Relaxed structures: Pnma BaI2(100) on P63/mmc WS2(0001)

2 cells of BaI2(100) on 14 of WS2(0001), with [010] along [1-100]; the film is strained by +3.8% and +3.6% in the plane and −3.4% along its normal. The learned potential PET-MAD placed the film on the substrate, for up to three pairs of terminations. DFT then relaxed up to 6 Å on each side of the interface, with the rest of the substrate held and the rest of the film rigid, and the same atoms of each slab alone.

The interface (20 Ba, 40 I, 112 S and 56 W atoms), relaxed in r2SCAN+rVV10:
228
Lattice="0 5.4861 0 -22.1718 0 0 0 0 60.48" pbc="T T F"
S -20.587 0.913 7.78
S -17.419 0.913 7.78
S -14.252 0.913 7.78
S -11.085 0.913 7.78
S -7.917 0.913 7.78
S -4.75 0.913 7.78
S -1.583 0.913 7.78
S -19.003 3.656 7.78
S -15.836 3.656 7.78
S -12.668 3.656 7.78
S -9.501 3.656 7.78
S -6.334 3.656 7.78
S -3.166 3.656 7.78
S 0.001 3.656 7.78
W -19.005 1.827 9.342
W -15.838 1.827 9.342
W -12.67 1.827 9.342
W -9.503 1.827 9.342
W -6.335 1.827 9.342
W -3.168 1.827 9.342
W 0 1.827 9.342
W -20.589 4.57 9.342
W -17.421 4.57 9.342
W -14.254 4.57 9.342
W -11.086 4.57 9.342
W -7.919 4.57 9.342
W -4.752 4.57 9.342
W -1.584 4.57 9.342
S -20.588 0.914 10.904
S -17.421 0.914 10.904
S -14.253 0.914 10.904
S -11.086 0.914 10.904
S -7.918 0.914 10.904
S -4.751 0.914 10.904
S -1.584 0.914 10.904
S -19.004 3.657 10.904
S -15.837 3.657 10.904
S -12.669 3.657 10.904
S -9.502 3.657 10.904
S -6.335 3.657 10.904
S -3.167 3.657 10.904
S 0 3.657 10.904
S -19.004 1.829 13.957
S -15.837 1.829 13.957
S -12.67 1.829 13.957
S -9.502 1.829 13.957
S -6.335 1.829 13.957
S -3.167 1.829 13.957
S 0 1.829 13.957
S -20.588 4.572 13.957
S -17.421 4.572 13.957
S -14.253 4.572 13.957
S -11.086 4.572 13.957
S -7.918 4.572 13.957
S -4.751 4.572 13.957
S -1.584 4.572 13.957
W -20.588 0.914 15.519
W -17.421 0.914 15.519
W -14.253 0.914 15.519
W -11.086 0.914 15.519
W -7.918 0.914 15.519
W -4.751 0.914 15.519
W -1.584 0.914 15.519
W -19.004 3.657 15.519
W -15.837 3.657 15.519
W -12.67 3.657 15.519
W -9.502 3.657 15.519
W -6.335 3.657 15.519
W -3.167 3.657 15.519
W 0 3.657 15.519
S -19.004 1.829 17.081
S -15.837 1.829 17.081
S -12.67 1.829 17.081
S -9.502 1.829 17.081
S -6.335 1.829 17.081
S -3.167 1.829 17.081
S 0 1.829 17.081
S -20.588 4.572 17.081
S -17.421 4.572 17.081
S -14.253 4.572 17.081
S -11.086 4.572 17.081
S -7.918 4.572 17.081
S -4.751 4.572 17.081
S -1.584 4.572 17.081
S -20.588 0.914 20.167
S -17.421 0.914 20.167
S -14.253 0.914 20.167
S -11.086 0.914 20.167
S -7.918 0.914 20.167
S -4.751 0.914 20.167
S -1.584 0.914 20.167
S -19.004 3.657 20.167
S -15.837 3.657 20.167
S -12.67 3.657 20.167
S -9.502 3.657 20.167
S -6.335 3.657 20.167
S -3.167 3.657 20.167
S 0 3.657 20.167
W -19.004 1.829 21.729
W -15.837 1.829 21.729
W -12.67 1.829 21.729
W -9.502 1.829 21.729
W -6.335 1.829 21.729
W -3.167 1.829 21.729
W 0 1.829 21.729
W -20.588 4.572 21.729
W -17.421 4.572 21.729
W -14.253 4.572 21.729
W -11.086 4.572 21.729
W -7.918 4.572 21.729
W -4.751 4.572 21.729
W -1.584 4.572 21.729
S -20.588 0.914 23.29
S -17.421 0.914 23.29
S -14.253 0.914 23.29
S -11.086 0.914 23.29
S -7.918 0.914 23.29
S -4.751 0.914 23.29
S -1.584 0.914 23.29
S -19.004 3.657 23.29
S -15.837 3.657 23.29
S -12.67 3.657 23.29
S -9.502 3.657 23.29
S -6.335 3.657 23.29
S -3.167 3.657 23.29
S 0 3.657 23.29
S -22.167 1.824 26.334
S -12.67 1.837 26.345
S -3.174 1.829 26.342
S -20.584 4.562 26.346
S -11.082 4.577 26.35
S -1.585 4.56 26.34
S -18.999 1.826 26.352
S -15.841 1.831 26.35
S -9.495 1.838 26.354
S -6.337 1.834 26.36
S -17.418 4.566 26.359
S -14.255 4.569 26.352
S -7.917 4.575 26.364
S -4.756 4.573 26.353
W -20.587 0.907 27.902
W -17.42 0.91 27.916
W -14.254 0.916 27.903
W -11.085 0.925 27.906
W -7.917 0.919 27.921
W -4.75 0.917 27.914
W -1.583 0.908 27.89
W 0 3.649 27.909
W -19.005 3.652 27.917
W -15.835 3.655 27.924
W -12.667 3.663 27.916
W -9.503 3.664 27.924
W -6.333 3.66 27.926
W -3.168 3.655 27.911
S -0.003 1.81 29.45
S -19.009 1.822 29.485
S -15.835 1.818 29.47
S -12.676 1.828 29.473
S -9.502 1.83 29.479
S -6.332 1.829 29.491
S -3.153 1.821 29.47
S -20.592 4.57 29.473
S -17.423 4.567 29.489
S -14.246 4.581 29.481
S -11.089 4.596 29.466
S -7.918 4.574 29.497
S -4.743 4.58 29.471
S -1.584 4.574 29.47
I -11.076 3.046 32.584
I -22.166 3.251 32.601
I -15.293 3.126 32.889
I -4.211 3.178 32.882
Ba -13.02 0.338 33.909
Ba -1.934 0.473 33.914
Ba -7.538 3.071 33.977
Ba -18.622 3.225 33.979
I -9.401 0.336 34.792
I -20.481 0.476 34.794
I -16.195 0.385 35.846
I -5.11 0.434 35.843
I -12.48 3.12 36.356
I -1.399 3.178 36.364
I -19.057 3.15 37.37
I -7.971 3.15 37.37
Ba -15.599 3.152 38.204
Ba -4.513 3.152 38.204
Ba -21.142 0.41 38.306
Ba -10.056 0.41 38.306
I -13.512 0.407 39.138
I -2.426 0.407 39.138
I -18.003 0.406 40.207
I -6.917 0.406 40.207
I -21.726 3.146 40.596
I -10.64 3.146 40.596
I -15.133 3.152 41.666
I -4.047 3.152 41.666
Ba -18.593 3.141 42.5
Ba -7.507 3.141 42.5
Ba -13.048 0.403 42.601
Ba -1.962 0.403 42.601
I -20.677 0.405 43.436
I -9.591 0.405 43.436
I -16.184 0.409 44.505
I -5.099 0.409 44.505
I -12.464 3.154 44.893
I -1.378 3.154 44.893
I -19.057 3.15 45.962
I -7.971 3.15 45.962
Ba -15.599 3.152 46.796
Ba -4.513 3.152 46.796
Ba -21.142 0.41 46.898
Ba -10.056 0.41 46.898
I -13.512 0.407 47.73
I -2.426 0.407 47.73
I -18.092 0.408 48.849
I -7.006 0.408 48.849
I -21.736 3.154 49.292
I -10.65 3.154 49.292
I -15.013 3.148 50.309
I -3.927 3.148 50.309
Ba -13.07 0.405 51.066
Ba -1.984 0.405 51.066
Ba -18.534 3.15 51.325
Ba -7.448 3.15 51.325
I -20.916 0.412 52.417
I -9.83 0.412 52.417
I -16.622 0.415 52.799
I -5.536 0.415 52.799

The strained slab of Pnma BaI2(100) alone (20 Ba and 40 I atoms), relaxed in r2SCAN+rVV10:
60
Lattice="0 5.4861 0 -22.1718 0 0 0 0 33.6" pbc="T T F"
I -22.128 3.153 6.569
I -11.055 3.153 6.567
I -15.352 3.147 7.004
I -4.258 3.155 6.999
Ba -12.978 0.401 8.013
Ba -1.891 0.41 8.012
Ba -18.613 3.151 8.271
Ba -7.518 3.154 8.273
I -9.448 0.409 9.048
I -20.541 0.407 9.054
I -16.205 0.403 10.078
I -5.121 0.408 10.072
I -12.515 3.15 10.529
I -1.437 3.152 10.524
I -19.058 3.15 11.622
I -7.972 3.15 11.622
Ba -15.6 3.152 12.456
Ba -4.514 3.152 12.456
Ba -21.143 0.41 12.558
Ba -10.057 0.41 12.558
I -13.513 0.407 13.39
I -2.427 0.407 13.39
I -18.004 0.406 14.459
I -6.918 0.406 14.459
I -21.727 3.146 14.849
I -10.642 3.146 14.849
I -15.134 3.152 15.918
I -4.048 3.152 15.918
Ba -18.593 3.141 16.752
Ba -7.508 3.141 16.752
Ba -13.049 0.403 16.853
Ba -1.963 0.403 16.853
I -20.678 0.405 17.688
I -9.592 0.405 17.688
I -16.186 0.409 18.757
I -5.1 0.409 18.757
I -12.465 3.154 19.145
I -1.379 3.154 19.145
I -19.058 3.15 20.214
I -7.972 3.15 20.214
Ba -15.6 3.152 21.048
Ba -4.514 3.152 21.048
Ba -21.143 0.41 21.15
Ba -10.057 0.41 21.15
I -13.513 0.407 21.982
I -2.427 0.407 21.982
I -18.093 0.408 23.101
I -7.007 0.408 23.101
I -21.737 3.154 23.544
I -10.651 3.154 23.544
I -15.014 3.148 24.561
I -3.929 3.148 24.561
Ba -13.071 0.405 25.318
Ba -1.985 0.405 25.318
Ba -18.535 3.15 25.578
Ba -7.449 3.15 25.578
I -20.917 0.412 26.669
I -9.831 0.412 26.669
I -16.623 0.415 27.051
I -5.537 0.415 27.051

The interface (20 Ba, 40 I, 112 S and 56 W atoms), relaxed in r2SCAN+rVV10:
228
Lattice="0 5.4861 0 -22.1718 0 0 0 0 60.48" pbc="T T F"
S -20.587 0.913 7.282
S -17.419 0.913 7.282
S -14.252 0.913 7.282
S -11.085 0.913 7.282
S -7.917 0.913 7.282
S -4.75 0.913 7.282
S -1.583 0.913 7.282
S -19.003 3.656 7.282
S -15.836 3.656 7.282
S -12.668 3.656 7.282
S -9.501 3.656 7.282
S -6.334 3.656 7.282
S -3.166 3.656 7.282
S 0.001 3.656 7.282
W -19.005 1.827 8.843
W -15.838 1.827 8.843
W -12.67 1.827 8.843
W -9.503 1.827 8.843
W -6.335 1.827 8.843
W -3.168 1.827 8.843
W 0 1.827 8.843
W -20.589 4.57 8.843
W -17.421 4.57 8.843
W -14.254 4.57 8.843
W -11.086 4.57 8.843
W -7.919 4.57 8.843
W -4.752 4.57 8.843
W -1.584 4.57 8.843
S -20.588 0.914 10.405
S -17.421 0.914 10.405
S -14.253 0.914 10.405
S -11.086 0.914 10.405
S -7.918 0.914 10.405
S -4.751 0.914 10.405
S -1.584 0.914 10.405
S -19.004 3.657 10.405
S -15.837 3.657 10.405
S -12.669 3.657 10.405
S -9.502 3.657 10.405
S -6.335 3.657 10.405
S -3.167 3.657 10.405
S 0 3.657 10.405
S -19.004 1.829 13.458
S -15.837 1.829 13.458
S -12.67 1.829 13.458
S -9.502 1.829 13.458
S -6.335 1.829 13.458
S -3.167 1.829 13.458
S 0 1.829 13.458
S -20.588 4.572 13.458
S -17.421 4.572 13.458
S -14.253 4.572 13.458
S -11.086 4.572 13.458
S -7.918 4.572 13.458
S -4.751 4.572 13.458
S -1.584 4.572 13.458
W -20.588 0.914 15.02
W -17.421 0.914 15.02
W -14.253 0.914 15.02
W -11.086 0.914 15.02
W -7.918 0.914 15.02
W -4.751 0.914 15.02
W -1.584 0.914 15.02
W -19.004 3.657 15.02
W -15.837 3.657 15.02
W -12.67 3.657 15.02
W -9.502 3.657 15.02
W -6.335 3.657 15.02
W -3.167 3.657 15.02
W 0 3.657 15.02
S -19.004 1.829 16.582
S -15.837 1.829 16.582
S -12.67 1.829 16.582
S -9.502 1.829 16.582
S -6.335 1.829 16.582
S -3.167 1.829 16.582
S 0 1.829 16.582
S -20.588 4.572 16.582
S -17.421 4.572 16.582
S -14.253 4.572 16.582
S -11.086 4.572 16.582
S -7.918 4.572 16.582
S -4.751 4.572 16.582
S -1.584 4.572 16.582
S -20.588 0.914 19.668
S -17.421 0.914 19.668
S -14.253 0.914 19.668
S -11.086 0.914 19.668
S -7.918 0.914 19.668
S -4.751 0.914 19.668
S -1.584 0.914 19.668
S -19.004 3.657 19.668
S -15.837 3.657 19.668
S -12.67 3.657 19.668
S -9.502 3.657 19.668
S -6.335 3.657 19.668
S -3.167 3.657 19.668
S 0 3.657 19.668
W -19.004 1.829 21.23
W -15.837 1.829 21.23
W -12.67 1.829 21.23
W -9.502 1.829 21.23
W -6.335 1.829 21.23
W -3.167 1.829 21.23
W 0 1.829 21.23
W -20.588 4.572 21.23
W -17.421 4.572 21.23
W -14.253 4.572 21.23
W -11.086 4.572 21.23
W -7.918 4.572 21.23
W -4.751 4.572 21.23
W -1.584 4.572 21.23
S -20.588 0.914 22.791
S -17.421 0.914 22.791
S -14.253 0.914 22.791
S -11.086 0.914 22.791
S -7.918 0.914 22.791
S -4.751 0.914 22.791
S -1.584 0.914 22.791
S -19.004 3.657 22.791
S -15.837 3.657 22.791
S -12.67 3.657 22.791
S -9.502 3.657 22.791
S -6.335 3.657 22.791
S -3.167 3.657 22.791
S 0 3.657 22.791
S -9.513 1.836 25.847
S -0.01 1.827 25.847
S -20.593 4.573 25.844
S -7.922 4.582 25.846
S -19.009 1.826 25.85
S -15.841 1.833 25.867
S -12.683 1.832 25.863
S -6.34 1.835 25.853
S -3.178 1.834 25.86
S -17.42 4.574 25.857
S -14.266 4.577 25.867
S -11.102 4.582 25.851
S -4.757 4.578 25.858
S -1.598 4.577 25.853
W -20.596 0.915 27.413
W -17.429 0.916 27.421
W -14.261 0.918 27.432
W -11.093 0.922 27.419
W -7.928 0.923 27.411
W -4.76 0.919 27.42
W -1.593 0.918 27.417
W -19.01 3.657 27.408
W -15.846 3.66 27.431
W -12.679 3.662 27.421
W -9.51 3.671 27.403
W -6.344 3.664 27.414
W -3.176 3.662 27.422
W -0.009 3.659 27.403
S -19.016 1.832 28.978
S -15.849 1.828 28.995
S -12.671 1.834 28.992
S -6.349 1.834 28.976
S -3.175 1.831 28.987
S -0.009 1.838 28.968
S -9.506 1.854 28.963
S -20.595 4.562 28.961
S -17.438 4.575 28.984
S -14.26 4.573 28.995
S -11.093 4.574 28.973
S -7.927 4.579 28.975
S -4.761 4.575 28.983
S -1.585 4.574 28.982
I -9.701 0.335 32.117
I -20.797 0.631 32.125
I -17.686 3.309 32.735
I -6.58 3.197 32.762
Ba -10.13 3.081 33.967
Ba -21.219 3.37 33.972
Ba -5.141 0.464 34.234
Ba -16.226 0.563 34.17
I -12.783 0.518 34.709
I -1.695 0.519 34.72
I -19.23 0.526 35.976
I -8.156 0.515 35.989
I -4.417 3.235 36.418
I -15.515 3.286 36.392
I -22.076 3.261 37.382
I -10.99 3.261 37.382
Ba -18.618 3.263 38.216
Ba -7.532 3.263 38.216
Ba -13.075 0.521 38.318
Ba -1.989 0.521 38.318
I -16.531 0.518 39.15
I -5.445 0.518 39.15
I -21.022 0.516 40.219
I -9.936 0.516 40.219
I -13.66 3.257 40.609
I -2.574 3.257 40.609
I -18.152 3.262 41.679
I -7.066 3.262 41.679
Ba -21.612 3.252 42.512
Ba -10.526 3.252 42.512
Ba -16.067 0.514 42.613
Ba -4.981 0.514 42.613
I -12.61 0.516 43.449
I -1.524 0.516 43.449
I -19.204 0.52 44.517
I -8.118 0.52 44.517
I -15.483 3.264 44.906
I -4.397 3.264 44.906
I -22.076 3.261 45.974
I -10.99 3.261 45.974
Ba -18.618 3.263 46.808
Ba -7.532 3.263 46.808
Ba -13.075 0.521 46.91
Ba -1.989 0.521 46.91
I -16.531 0.518 47.742
I -5.445 0.518 47.742
I -20.98 0.517 48.636
I -9.895 0.517 48.636
I -13.72 3.262 49.149
I -2.634 3.262 49.149
I -18.286 3.262 50.417
I -7.2 3.262 50.417
Ba -21.753 3.263 50.762
Ba -10.667 3.263 50.762
Ba -15.687 0.527 51.25
Ba -4.601 0.527 51.25
I -12.121 0.522 52.249
I -1.035 0.522 52.249
I -15.348 3.272 53.234
I -4.263 3.272 53.234

The strained slab of Pnma BaI2(100) alone (20 Ba and 40 I atoms), relaxed in r2SCAN+rVV10:
60
Lattice="0 5.4861 0 -22.1718 0 0 0 0 34.56" pbc="T T F"
I -20.892 0.544 6.62
I -9.807 0.513 6.62
I -17.686 3.275 7.613
I -6.601 3.266 7.614
Ba -21.221 3.287 8.582
Ba -10.135 3.254 8.582
Ba -16.207 0.531 9.05
Ba -5.122 0.523 9.051
I -12.751 0.528 9.438
I -1.664 0.526 9.438
I -19.276 0.527 10.691
I -8.19 0.528 10.691
I -15.434 3.272 11.201
I -4.348 3.268 11.201
I -22.083 3.27 12.096
I -10.997 3.27 12.096
Ba -18.625 3.271 12.929
Ba -7.539 3.271 12.929
Ba -13.082 0.529 13.032
Ba -1.996 0.529 13.032
I -16.538 0.527 13.864
I -5.452 0.527 13.864
I -21.029 0.525 14.933
I -9.943 0.525 14.933
I -13.666 3.265 15.322
I -2.58 3.265 15.322
I -18.159 3.271 16.392
I -7.073 3.271 16.392
Ba -21.618 3.261 17.226
Ba -10.533 3.261 17.226
Ba -16.074 0.522 17.327
Ba -4.988 0.522 17.327
I -12.617 0.525 18.162
I -1.531 0.525 18.162
I -19.21 0.528 19.231
I -8.124 0.528 19.231
I -15.49 3.273 19.619
I -4.404 3.273 19.619
I -22.083 3.27 20.688
I -10.997 3.27 20.688
Ba -18.625 3.271 21.521
Ba -7.539 3.271 21.521
Ba -13.082 0.529 21.624
Ba -1.996 0.529 21.624
I -16.538 0.527 22.456
I -5.452 0.527 22.456
I -20.987 0.526 23.35
I -9.901 0.526 23.35
I -13.727 3.271 23.862
I -2.641 3.271 23.862
I -18.293 3.27 25.13
I -7.207 3.27 25.13
Ba -21.76 3.271 25.475
Ba -10.674 3.271 25.475
Ba -15.694 0.536 25.964
Ba -4.608 0.536 25.964
I -12.127 0.53 26.963
I -1.041 0.53 26.963
I -15.355 3.281 27.948
I -4.269 3.281 27.948
